Relaxed structures from a DFT study of these cases:
- an N vacancy with added 2 H near the interface of SiO2 on GaN(1-100)
- an N vacancy near the interface of SiO2 on GaN(1-100)

They can include metastable forms and reference structures, such as a clean host or a free molecule. Learned potentials proposed many of the starting structures, and made any amorphous part.

A periodic cell (Ga80H4N79O70Si35, charge -2, net moment 1 μB), relaxed in HSE06:
268
Lattice="12.7344 0 0 0 10.3688 0 -0.7418 0.9081 25.2844" pbc="T T T"
N 10.877 4.717 0.416
Ga 10.892 2.743 0.59
N 4.564 4.862 0.634
Ga 10.92 7.948 0.639
Ga 1.382 8.064 0.609
N 10.839 9.905 0.633
N 1.455 10.056 0.59
Ga 1.392 2.814 0.68
N 7.696 4.633 0.693
N 1.384 4.768 0.664
Ga 7.721 8.037 0.673
Ga 4.582 2.905 0.803
Ga 4.538 8.08 0.794
N 4.611 10.037 0.81
Ga 7.719 2.719 0.934
N 7.684 10.008 0.884
Ga 12.508 0.258 1.491
Ga 9.321 5.383 1.544
Ga 12.471 5.442 1.473
N 12.5 2.208 1.561
Ga 2.954 5.502 1.599
N 9.321 7.332 1.594
N 12.535 7.396 1.57
Ga 9.332 0.233 1.709
Ga 2.977 0.306 1.685
N 9.39 2.177 1.711
N 2.97 2.256 1.671
Ga 6.157 5.45 1.658
N 2.911 7.444 1.658
N 6.147 7.393 1.661
Ga 6.136 0.291 1.823
N 6.102 2.23 1.822
N 12.489 4.807 3.337
Ga 12.497 2.845 3.412
N 2.958 4.831 3.425
N 9.326 4.795 3.403
Ga 9.322 7.992 3.44
Ga 12.514 8.027 3.411
N 12.513 9.993 3.354
Ga 9.354 2.844 3.515
Ga 2.954 2.877 3.501
N 6.137 4.823 3.484
Ga 2.933 8.047 3.492
Ga 6.141 8.023 3.503
N 2.956 10.005 3.48
N 9.329 9.951 3.5
Ga 6.135 2.875 3.604
N 6.133 9.973 3.585
Ga 10.925 5.44 4.341
Ga 1.338 5.451 4.341
N 10.926 7.388 4.331
Ga 10.942 0.247 4.362
Ga 1.341 0.271 4.361
Ga 7.75 0.251 4.444
N 1.344 2.227 4.36
N 4.524 2.226 4.444
N 7.759 2.211 4.433
N 10.944 2.203 4.388
Ga 7.75 5.444 4.394
Ga 4.532 5.464 4.406
N 1.345 7.401 4.373
N 4.533 7.409 4.393
N 7.737 7.388 4.387
Ga 4.529 0.271 4.451
Ga 1.35 2.858 6.216
Ga 10.921 2.853 6.229
N 1.351 4.811 6.176
N 4.543 4.814 6.229
N 7.739 4.806 6.221
N 10.912 4.805 6.176
Ga 1.362 8.033 6.224
Ga 4.541 8.037 6.25
Ga 7.718 8.031 6.238
Ga 10.909 8.028 6.182
N 1.358 9.993 6.182
N 4.538 9.99 6.25
N 7.731 9.984 6.25
N 10.921 9.986 6.183
Ga 4.538 2.862 6.277
Ga 7.747 2.854 6.274
Ga 9.338 0.26 7.139
Ga 12.506 0.259 7.122
N 2.937 2.214 7.13
N 12.502 2.213 7.123
Ga 12.496 5.447 7.14
N 2.958 7.403 7.138
N 9.318 7.392 7.087
N 12.491 7.392 7.071
Ga 2.939 0.258 7.152
N 6.146 2.214 7.157
N 9.339 2.216 7.164
Ga 6.144 5.447 7.165
Ga 9.338 5.443 7.158
Ga 2.934 5.454 7.152
N 6.127 7.399 7.163
Ga 6.133 10.624 7.171
Ga -0.248 8.023 8.923
Ga 9.315 8.036 8.933
N -0.235 9.987 8.923
N 9.322 9.998 8.948
Ga -0.24 2.86 8.97
Ga 2.949 2.852 8.976
Ga 6.148 2.856 9.006
Ga 9.331 2.858 9.026
N -0.244 4.8 8.962
N 2.941 4.802 8.968
N 6.15 4.81 8.99
N 9.332 4.799 8.986
Ga 2.951 8.035 9.024
Ga 6.11 8.025 9.039
N 2.955 9.987 8.958
N 6.132 9.978 8.98
N 1.351 2.207 9.838
N 1.343 7.379 9.767
N 10.877 7.366 9.766
N 4.553 2.186 9.864
N 7.728 2.226 9.945
N 10.923 2.236 9.924
Ga 7.755 5.425 9.942
Ga 1.335 5.463 9.932
Ga 4.529 5.451 9.908
N 7.741 7.379 9.858
Ga 1.355 10.608 9.885
Ga 4.532 10.588 9.926
Ga 7.729 10.635 9.881
Ga 10.929 10.644 9.868
Ga 10.927 5.436 9.966
N 4.525 7.402 10.007
Ga 11.132 8.017 11.619
N 1.377 9.928 11.648
N 10.907 10.001 11.643
Ga 1.357 2.883 11.652
Ga 4.534 2.856 11.675
N 4.55 4.801 11.695
Ga 0.965 7.958 11.697
Ga 7.844 8.04 11.665
N 4.543 9.939 11.736
N 7.734 9.991 11.677
Ga 7.72 2.86 11.816
Ga 10.98 2.871 11.8
N 7.79 4.801 11.794
N 10.955 4.824 11.827
N 1.323 4.854 11.759
Ga 4.579 7.997 11.951
N 2.941 2.183 12.5
N -0.16 2.037 12.602
N 9.343 2.175 12.635
N 9.452 7.448 12.601
Ga -0.211 10.39 12.631
Ga 9.35 10.603 12.569
N 6.1 2.148 12.723
Ga 6.139 5.405 12.662
Ga 2.947 5.488 12.728
N 6.34 7.348 12.661
Ga 2.908 10.529 12.677
Ga 6.135 10.544 12.665
Ga 9.384 5.474 12.789
Ga -0.202 5.521 13.015
N 3.479 7.23 13.343
H 9.358 2.455 13.615
O -0.124 9.047 13.953
Si 2.885 2.812 14.136
Si 0.054 2.604 14.232
O 2.802 4.389 14.155
O 5.968 4.42 14.186
Si 9.394 8.186 14.219
O 6.2 9.564 14.202
O 9.4 9.783 14.169
H 2.851 10.203 14.167
Si 5.753 2.849 14.319
O -0.28 4.145 14.29
Si 6.521 7.997 14.301
Si 12.216 7.562 14.49
O 9.329 5.031 14.582
O 1.536 2.187 14.782
O 4.279 2.34 14.801
O 8 7.679 14.877
Si 3.905 7.375 15.003
O 10.654 7.611 15.018
O 11.755 1.679 15.082
O 5.512 7.129 15.205
O 6.674 2.21 15.459
O 3.807 8.848 15.766
O 0.216 7.178 15.886
O 3.119 6.35 15.998
Si 9.333 4.669 16.136
O 10.268 3.372 16.38
Si 11.333 2.208 16.536
O 7.881 4.17 16.654
Si 7.232 2.726 16.87
O 8.182 1.485 17.219
O -0.098 2.783 17.292
O 9.769 5.746 17.275
Si 3.981 9.139 17.341
O 10.742 0.978 17.401
Si 0.193 7.498 17.453
Si 2.93 6.397 17.598
O 0.48 9.089 17.592
O 2.867 10.274 17.683
O 1.382 6.561 18.048
O 6.223 2.918 18.111
O 3.717 7.723 18.105
O 5.354 9.64 18.071
Si 9.35 1.08 18.205
O 3.552 5.094 18.332
O 11.587 7.218 18.304
Si 1.487 9.975 18.465
Si 10.189 6.491 18.631
Si 0.423 2.508 18.784
O 9.02 10.047 18.859
O 0.81 0.963 18.968
O 1.675 3.442 19.037
O 9.008 7.504 19.088
O 9.479 2.263 19.309
Si 3.11 3.982 19.418
O 4.139 2.751 19.531
Si 5.731 2.516 19.581
O 1.863 9.07 19.728
Si 5.679 9.813 19.663
Si 8.597 8.863 19.839
O 6.073 0.988 19.935
O 12.024 2.914 19.85
O 10.43 5.576 19.973
O 6.987 8.93 20.091
Si 10.628 2.386 20.439
O 4.369 9.495 20.588
O 6.408 3.392 20.775
O 3.043 4.619 20.899
O 3.26 7.195 20.935
Si 2.938 8.759 20.861
O 10.882 0.891 20.96
O 8.146 5.318 21.173
O 5.423 5.767 21.226
O 9.468 9.039 21.214
Si 9.747 5.054 21.344
O 10.084 3.474 21.499
Si 6.67 4.776 21.554
Si 3.827 5.849 21.553
O 12.082 8.988 21.786
Si 10.726 9.893 21.797
O 2.09 9.145 22.176
O 10.323 5.738 22.731
Si 0.604 9.297 22.797
O 3.46 5.793 23.139
O 0.322 10.883 23.111
O 6.684 4.698 23.177
O 10.518 10.424 23.305
O 2.624 0.934 23.834
O 8.205 11.066 23.811
O 8.255 6.626 23.944
O 5.419 11.109 23.873
Si 9.859 6.469 24.11
O 5.615 6.838 24.118
O 0.551 8.444 24.16
Si 9.739 1.045 24.277
Si 1.088 1.31 24.258
Si 6.884 5.878 24.254
O 10.086 2.606 24.36
O 0.77 2.87 24.358
Si 4.028 6.641 24.377
O 10.429 7.926 24.36
H 7.011 8.766 24.439
Si 6.855 1.193 24.534
Si 4.024 1.334 24.495
O 4.073 2.926 24.542
O 3.473 8.12 24.513
O 6.954 2.762 24.654
H 0.674 6.018 24.986

A periodic cell (Ga80H4N79O70Si35, charge -3), relaxed in HSE06:
268
Lattice="12.7344 0 0 0 10.3688 0 -0.7418 0.9081 25.2844" pbc="T T T"
N 10.872 4.724 0.407
Ga 10.889 2.749 0.586
N 4.563 4.869 0.637
Ga 10.917 7.954 0.636
Ga 1.378 8.07 0.613
N 10.837 9.911 0.628
N 1.454 10.063 0.586
Ga 1.389 2.821 0.679
N 7.692 4.641 0.688
N 1.381 4.774 0.659
Ga 7.717 8.045 0.666
Ga 4.581 2.912 0.804
Ga 4.534 8.087 0.795
N 4.61 10.044 0.804
Ga 7.716 2.726 0.929
N 7.682 10.015 0.876
Ga 12.506 0.263 1.492
Ga 9.317 5.39 1.542
Ga 12.467 5.447 1.472
N 12.496 2.213 1.554
Ga 2.95 5.508 1.601
N 9.316 7.338 1.583
N 12.531 7.401 1.564
Ga 9.329 0.24 1.706
Ga 2.976 0.312 1.685
N 9.386 2.183 1.703
N 2.968 2.262 1.665
Ga 6.155 5.458 1.662
N 6.146 7.4 1.653
N 2.909 7.451 1.654
Ga 6.135 0.298 1.821
N 6.101 2.236 1.816
N 12.483 4.809 3.328
N 12.51 9.996 3.347
Ga 12.492 2.848 3.411
N 2.954 4.834 3.419
N 9.319 4.799 3.393
Ga 9.315 7.997 3.435
Ga 12.51 8.029 3.412
Ga 9.348 2.848 3.512
Ga 2.95 2.88 3.501
N 6.133 4.826 3.479
Ga 6.139 8.028 3.501
Ga 2.93 8.05 3.493
N 2.955 10.009 3.474
N 9.323 9.956 3.491
Ga 6.132 2.879 3.603
N 6.13 9.977 3.577
N 1.34 2.228 4.35
Ga 10.918 5.442 4.335
Ga 1.334 5.453 4.341
N 10.917 7.39 4.314
Ga 10.937 0.249 4.36
Ga 1.339 0.271 4.362
Ga 7.746 0.255 4.445
N 4.522 2.229 4.436
N 7.754 2.214 4.427
N 10.938 2.204 4.376
Ga 7.744 5.447 4.395
Ga 4.528 5.467 4.408
N 1.342 7.402 4.361
N 4.533 7.411 4.382
N 7.733 7.391 4.378
Ga 4.528 0.275 4.452
Ga 1.346 2.855 6.216
Ga 10.913 2.851 6.227
N 1.344 4.807 6.164
N 4.539 4.813 6.22
N 7.729 4.806 6.212
N 10.896 4.801 6.159
Ga 1.359 8.027 6.226
Ga 4.542 8.038 6.248
Ga 7.712 8.032 6.239
Ga 10.897 8.026 6.173
N 1.358 9.988 6.173
N 4.54 9.99 6.242
N 7.726 9.985 6.243
N 10.914 9.984 6.171
Ga 4.534 2.863 6.278
Ga 7.74 2.855 6.276
N 12.476 7.384 7.035
Ga 9.334 0.258 7.14
N 2.934 2.208 7.118
N 12.494 2.203 7.103
Ga 12.483 5.443 7.128
N 2.963 7.398 7.117
N 9.309 7.389 7.076
Ga 12.504 10.62 7.116
N 6.14 2.216 7.155
N 9.332 2.213 7.156
Ga 6.135 5.448 7.17
Ga 9.328 5.441 7.157
Ga 2.926 5.452 7.154
N 6.125 7.401 7.159
Ga 2.938 10.622 7.155
Ga 6.13 10.625 7.178
N 12.463 4.776 8.925
Ga -0.256 8.008 8.905
Ga 9.314 8.029 8.937
N -0.236 9.97 8.905
N 2.969 9.974 8.949
N 9.318 9.991 8.941
Ga -0.247 2.841 8.961
Ga 2.941 2.843 8.976
Ga 6.136 2.861 9.014
Ga 9.322 2.852 9.029
N 2.934 4.79 8.956
N 6.135 4.813 8.986
N 9.312 4.791 8.974
Ga 2.952 8.021 9.025
Ga 6.107 8.028 9.049
N 6.133 9.982 8.981
N 1.326 7.348 9.676
N 10.876 7.346 9.739
N 1.343 2.163 9.803
N 4.545 2.19 9.868
N 7.718 2.226 9.945
N 10.915 2.215 9.909
Ga 1.306 5.445 9.911
Ga 7.739 5.423 9.946
Ga 4.508 5.462 9.922
N 7.74 7.379 9.859
Ga 1.359 10.569 9.883
Ga 4.532 10.59 9.94
Ga 7.73 10.635 9.886
Ga 10.935 10.621 9.863
Ga 10.915 5.419 9.953
N 4.531 7.414 10.013
Ga 1.32 2.838 11.62
Ga 11.216 7.952 11.616
N 1.418 9.889 11.637
N 10.928 9.955 11.621
Ga 4.502 2.903 11.678
N 1.219 4.763 11.691
N 4.505 4.842 11.705
Ga 1.155 7.821 11.725
Ga 7.868 8.04 11.674
N 4.561 9.956 11.749
N 7.746 9.995 11.679
Ga 10.974 2.849 11.791
Ga 7.703 2.868 11.826
N 7.756 4.806 11.792
N 10.905 4.796 11.803
Ga 4.599 8.017 11.998
N 2.919 2.203 12.491
Ga 9.383 10.585 12.549
N -0.179 1.974 12.589
N 9.332 2.158 12.623
N 9.475 7.434 12.588
Ga -0.181 10.313 12.602
N 6.079 2.173 12.738
Ga 6.092 5.438 12.665
Ga 2.774 5.705 12.686
N 6.381 7.369 12.693
Ga 2.914 10.548 12.687
Ga 6.149 10.563 12.677
Ga 9.359 5.469 12.778
Ga -0.224 5.484 12.962
N 3.658 7.249 13.465
H 9.361 2.434 13.604
O -0.065 9.006 13.953
Si 2.832 2.923 14.091
O 2.685 4.492 14.064
Si 0.021 2.58 14.202
O -0.392 4.103 14.242
O 6.003 4.458 14.201
Si 9.463 8.178 14.198
O 6.26 9.592 14.22
O 9.489 9.777 14.154
H 2.877 10.229 14.182
Si 5.725 2.898 14.322
Si 6.591 8.024 14.331
Si 12.272 7.509 14.452
O 9.293 5.017 14.578
O 1.517 2.25 14.767
O 4.223 2.485 14.792
O 8.076 7.711 14.889
O 10.711 7.575 14.996
O 11.763 1.645 15.097
Si 4.043 7.371 15.091
O 5.652 7.187 15.337
O 6.596 2.22 15.488
O 3.863 8.847 15.845
O 0.269 7.137 15.868
Si 9.313 4.655 16.126
O 3.262 6.322 16.076
O 10.25 3.356 16.37
Si 11.328 2.204 16.528
O 7.868 4.157 16.674
Si 7.205 2.718 16.878
O 8.171 1.48 17.206
O -0.117 2.797 17.302
O 9.759 5.731 17.269
O 10.737 0.978 17.409
Si 0.232 7.465 17.427
Si 4.008 9.142 17.408
O 0.517 9.057 17.587
Si 2.986 6.393 17.653
O 2.891 10.278 17.743
O 6.224 2.887 18.15
O 1.42 6.542 18.05
O 5.38 9.648 18.133
Si 9.339 1.09 18.197
O 3.733 7.734 18.191
O 11.618 7.182 18.276
O 3.585 5.092 18.417
Si 1.491 9.962 18.476
Si 10.204 6.489 18.607
Si 0.417 2.499 18.78
O 8.996 10.073 18.882
O 0.784 0.946 18.953
O 1.688 3.412 19.038
O 9.04 7.525 19.067
O 9.476 2.279 19.298
Si 3.112 3.955 19.459
Si 5.736 2.495 19.621
O 4.142 2.726 19.583
Si 5.695 9.799 19.723
Si 8.61 8.864 19.843
O 1.851 9.079 19.762
O 12.031 2.913 19.861
O 6.08 0.974 20.01
O 10.426 5.586 19.965
O 7.005 8.91 20.134
Si 10.623 2.396 20.43
O 4.379 9.46 20.635
O 6.417 3.388 20.8
O 3.019 4.584 20.946
Si 2.934 8.742 20.879
O 10.868 0.9 20.959
O 3.225 7.169 20.95
O 8.136 5.335 21.166
O 5.4 5.753 21.234
O 9.486 9.031 21.216
Si 9.738 5.067 21.332
O 10.074 3.486 21.488
Si 6.665 4.782 21.559
Si 3.805 5.829 21.57
O 12.09 8.998 21.784
Si 10.732 9.901 21.796
O 2.096 9.136 22.2
O 10.312 5.747 22.723
Si 0.606 9.3 22.803
O 0.325 10.888 23.109
O 6.69 4.709 23.18
O 3.449 5.788 23.158
O 10.521 10.431 23.303
O 2.624 0.947 23.829
O 8.204 11.073 23.805
O 8.25 6.641 23.941
O 5.418 11.119 23.866
Si 9.854 6.477 24.105
O 5.61 6.845 24.111
O 0.54 8.448 24.164
Si 9.738 1.051 24.275
Si 1.088 1.318 24.258
Si 6.882 5.89 24.255
O 10.084 2.613 24.353
O 0.766 2.877 24.354
Si 4.025 6.646 24.384
O 10.426 7.934 24.353
H 7.005 8.778 24.431
Si 6.854 1.2 24.528
Si 4.024 1.344 24.493
O 4.074 2.936 24.539
O 3.471 8.126 24.512
O 6.952 2.769 24.647
H 0.672 6.026 24.982

A periodic cell (Ga80H6N79O70Si35, charge -4, net moment 1 μB), relaxed in r2SCAN:
270
Lattice="12.7344 0 0 0 10.3688 0 -0.7418 0.9081 25.2844" pbc="T T T"
N 10.878 4.712 0.372
Ga 10.899 2.742 0.571
N 1.392 4.763 0.637
N 4.577 4.867 0.618
Ga 10.923 7.942 0.633
Ga 1.385 8.058 0.62
N 10.841 9.899 0.606
N 1.474 10.048 0.559
Ga 1.397 2.811 0.657
N 7.704 4.63 0.669
Ga 7.729 8.032 0.667
Ga 4.593 2.907 0.792
Ga 4.543 8.088 0.806
N 4.624 10.044 0.789
Ga 7.734 2.717 0.927
N 7.694 10.003 0.862
Ga 12.518 0.247 1.48
N 12.507 2.197 1.536
Ga 9.335 5.376 1.544
Ga 12.473 5.43 1.462
N 2.978 2.251 1.649
Ga 2.957 5.492 1.593
N 9.324 7.326 1.585
N 12.536 7.388 1.558
Ga 9.342 0.223 1.707
Ga 2.985 0.302 1.681
N 9.401 2.166 1.699
Ga 6.169 5.446 1.661
N 2.919 7.437 1.654
N 6.157 7.39 1.654
Ga 6.148 0.285 1.819
N 6.114 2.224 1.806
N 12.495 4.788 3.325
N 12.518 9.975 3.342
Ga 12.502 2.828 3.397
N 2.966 4.816 3.415
N 9.329 4.778 3.397
Ga 9.325 7.978 3.437
Ga 12.515 8.011 3.408
Ga 9.36 2.829 3.509
Ga 2.958 2.862 3.489
N 6.146 4.807 3.477
Ga 2.935 8.031 3.495
Ga 6.149 8.01 3.504
N 9.332 9.935 3.494
N 2.962 9.988 3.473
Ga 6.143 2.861 3.596
N 6.139 9.958 3.578
N 1.35 2.205 4.349
Ga 1.341 5.429 4.33
Ga 10.93 5.421 4.328
N 10.927 7.371 4.335
Ga 7.755 0.236 4.441
Ga 10.948 0.23 4.355
Ga 1.342 0.25 4.354
Ga 4.533 0.254 4.445
N 4.532 2.205 4.432
N 7.764 2.192 4.43
N 10.951 2.184 4.382
Ga 4.541 5.447 4.394
Ga 7.756 5.427 4.391
N 1.345 7.381 4.377
N 4.54 7.392 4.397
N 7.743 7.372 4.393
Ga 1.354 2.833 6.2
Ga 10.921 2.836 6.216
N 1.355 4.787 6.172
N 4.56 4.791 6.219
N 7.741 4.789 6.225
N 10.91 4.787 6.174
Ga 1.355 8.008 6.226
Ga 7.719 8.014 6.239
Ga 10.907 8.012 6.18
N 1.355 9.967 6.186
N 10.916 9.967 6.186
Ga 4.546 2.841 6.261
Ga 7.748 2.838 6.265
Ga 4.544 8.016 6.251
N 4.54 9.966 6.25
N 7.729 9.966 6.254
N 2.945 2.181 7.115
N 12.502 2.188 7.116
Ga 2.949 5.427 7.12
Ga 9.337 5.426 7.148
Ga 12.497 5.425 7.119
N 2.957 7.376 7.145
N 9.32 7.377 7.112
N 12.479 7.371 7.093
Ga 2.937 10.597 7.147
Ga 9.334 10.617 7.134
Ga 12.504 10.605 7.117
N 6.15 2.195 7.164
N 9.339 2.202 7.17
Ga 6.15 5.429 7.165
N 6.133 7.38 7.18
Ga 6.13 10.606 7.167
Ga -0.234 2.834 8.949
Ga 2.957 2.815 8.948
N -0.25 4.777 8.95
N 2.974 4.764 8.929
Ga -0.258 8.001 8.942
Ga 9.3 8.031 8.938
N -0.257 9.956 8.932
Ga 6.147 2.841 9.002
Ga 9.323 2.857 9.015
N 6.165 4.794 9.004
N 9.33 4.8 8.994
Ga 2.945 7.989 9.024
Ga 6.107 8.008 9.045
N 2.953 9.939 8.961
N 6.123 9.961 8.987
N 9.307 9.99 8.96
N 1.356 2.12 9.786
N 1.317 7.337 9.783
N 10.86 7.378 9.838
Ga 10.914 10.653 9.848
N 4.553 2.158 9.869
N 10.921 2.234 9.916
Ga 1.368 5.409 9.858
Ga 4.537 5.426 9.902
Ga 10.926 5.431 9.946
N 7.742 7.378 9.909
Ga 1.347 10.532 9.88
Ga 4.521 10.559 9.928
Ga 7.708 10.633 9.879
N 7.728 2.225 9.965
Ga 7.758 5.422 9.957
N 4.528 7.375 10.021
Ga 1.405 2.754 11.584
N 1.472 4.656 11.608
Ga 10.87 8.118 11.628
Ga 4.533 2.84 11.667
N 4.577 4.783 11.701
Ga 7.786 8.045 11.715
N 1.354 9.872 11.67
N 4.528 9.915 11.748
N 7.699 9.996 11.686
N 10.865 10.048 11.655
Ga 7.709 2.885 11.819
Ga 10.978 2.884 11.766
N 7.811 4.825 11.836
N 10.968 4.84 11.808
Ga 1.382 7.788 11.786
Ga 4.53 7.97 11.97
H 12.331 7.786 12.073
N 2.963 2.123 12.517
N -0.162 2.051 12.575
N 9.342 2.221 12.637
Ga -0.217 10.421 12.613
Ga 9.296 10.668 12.552
N 6.095 2.151 12.742
Ga 0.016 5.4 12.731
Ga 6.138 5.407 12.682
Ga 2.955 5.486 12.693
N 6.311 7.347 12.729
N 9.397 7.492 12.743
Ga 2.899 10.49 12.693
Ga 6.104 10.543 12.68
Ga 9.424 5.491 12.822
N 3.56 7.167 13.444
H 9.37 2.488 13.622
H 12.05 6.927 13.779
Si 2.877 2.803 14.128
O 2.804 4.383 14.131
Si 0.052 2.664 14.187
O -0.204 4.23 14.199
O 5.973 4.43 14.224
O -0.217 9.432 14.191
O 6.116 9.575 14.24
O 9.217 9.907 14.18
H 2.834 10.15 14.175
Si 5.741 2.855 14.327
Si 9.272 8.318 14.334
Si 6.449 8.008 14.365
O 9.438 5.082 14.633
O 1.511 2.197 14.772
O 4.267 2.349 14.83
Si 12.025 8.029 14.775
O 7.921 7.73 14.984
O 11.69 1.823 15.056
Si 3.896 7.35 15.088
O 10.493 7.994 15.333
O 5.503 7.151 15.352
O 6.672 2.208 15.461
O 3.75 8.849 15.819
O 0.137 7.396 15.999
O 3.069 6.349 16.08
Si 9.387 4.714 16.182
Si 11.388 2.261 16.563
O 10.376 3.485 16.554
O 7.933 4.164 16.642
Si 7.27 2.722 16.851
O 8.241 1.482 17.161
O 0.03 2.722 17.274
O 9.757 5.842 17.291
O 10.795 1.022 17.426
Si 3.959 9.175 17.378
Si 0.158 7.619 17.585
Si 2.895 6.447 17.676
O 0.42 9.214 17.738
O 2.859 10.326 17.733
O 6.274 2.904 18.105
O 1.343 6.644 18.123
O 5.346 9.668 18.094
Si 9.371 1.069 18.189
O 3.696 7.77 18.168
O 3.535 5.154 18.408
O 11.552 7.305 18.419
Si 1.503 10.057 18.567
Si 10.168 6.52 18.683
Si 0.437 2.56 18.818
O 9.039 10.012 18.801
O 0.888 1.051 19.129
O 1.632 3.558 19.114
O 8.959 7.484 19.158
O 9.416 2.222 19.333
O 4.117 2.736 19.432
Si 3.115 3.996 19.453
Si 5.716 2.525 19.559
Si 5.674 9.826 19.691
O 11.946 2.974 19.769
O 1.88 9.1 19.782
Si 8.599 8.885 19.852
O 6.051 1.006 19.957
O 10.427 5.546 19.97
O 6.994 8.968 20.112
Si 10.604 2.381 20.425
O 4.386 9.465 20.63
O 6.344 3.426 20.753
O 10.949 0.888 20.907
O 3.229 7.149 20.883
Si 2.953 8.728 20.9
O 3.138 4.553 20.963
O 8.144 5.298 21.156
O 5.446 5.832 21.216
O 9.484 9.083 21.206
Si 9.743 5.039 21.352
O 10.067 3.452 21.502
Si 6.657 4.793 21.551
Si 3.852 5.853 21.57
O -0.629 8.974 21.768
Si 10.767 9.908 21.786
O 2.115 9.078 22.223
O 10.342 5.746 22.702
Si 0.614 9.27 22.812
O 3.453 5.826 23.137
O 0.356 10.866 23.08
O 6.653 4.684 23.163
O 10.552 10.461 23.273
O 2.649 0.939 23.791
O 5.436 11.118 23.84
O 8.214 11.057 23.772
O 8.252 6.598 23.87
Si 9.857 6.471 24.093
O 5.622 6.842 24.078
Si 1.111 1.304 24.239
Si 6.883 5.87 24.243
O 0.527 8.414 24.165
Si 9.744 1.05 24.264
O 10.084 2.615 24.323
O 0.782 2.866 24.319
O 10.397 7.949 24.316
Si 4.039 6.662 24.385
H 7.02 8.754 24.438
Si 6.871 1.191 24.517
Si 4.042 1.341 24.479
O 4.091 2.938 24.515
O 3.493 8.149 24.5
O 6.984 2.763 24.634
H 0.681 6.028 24.962
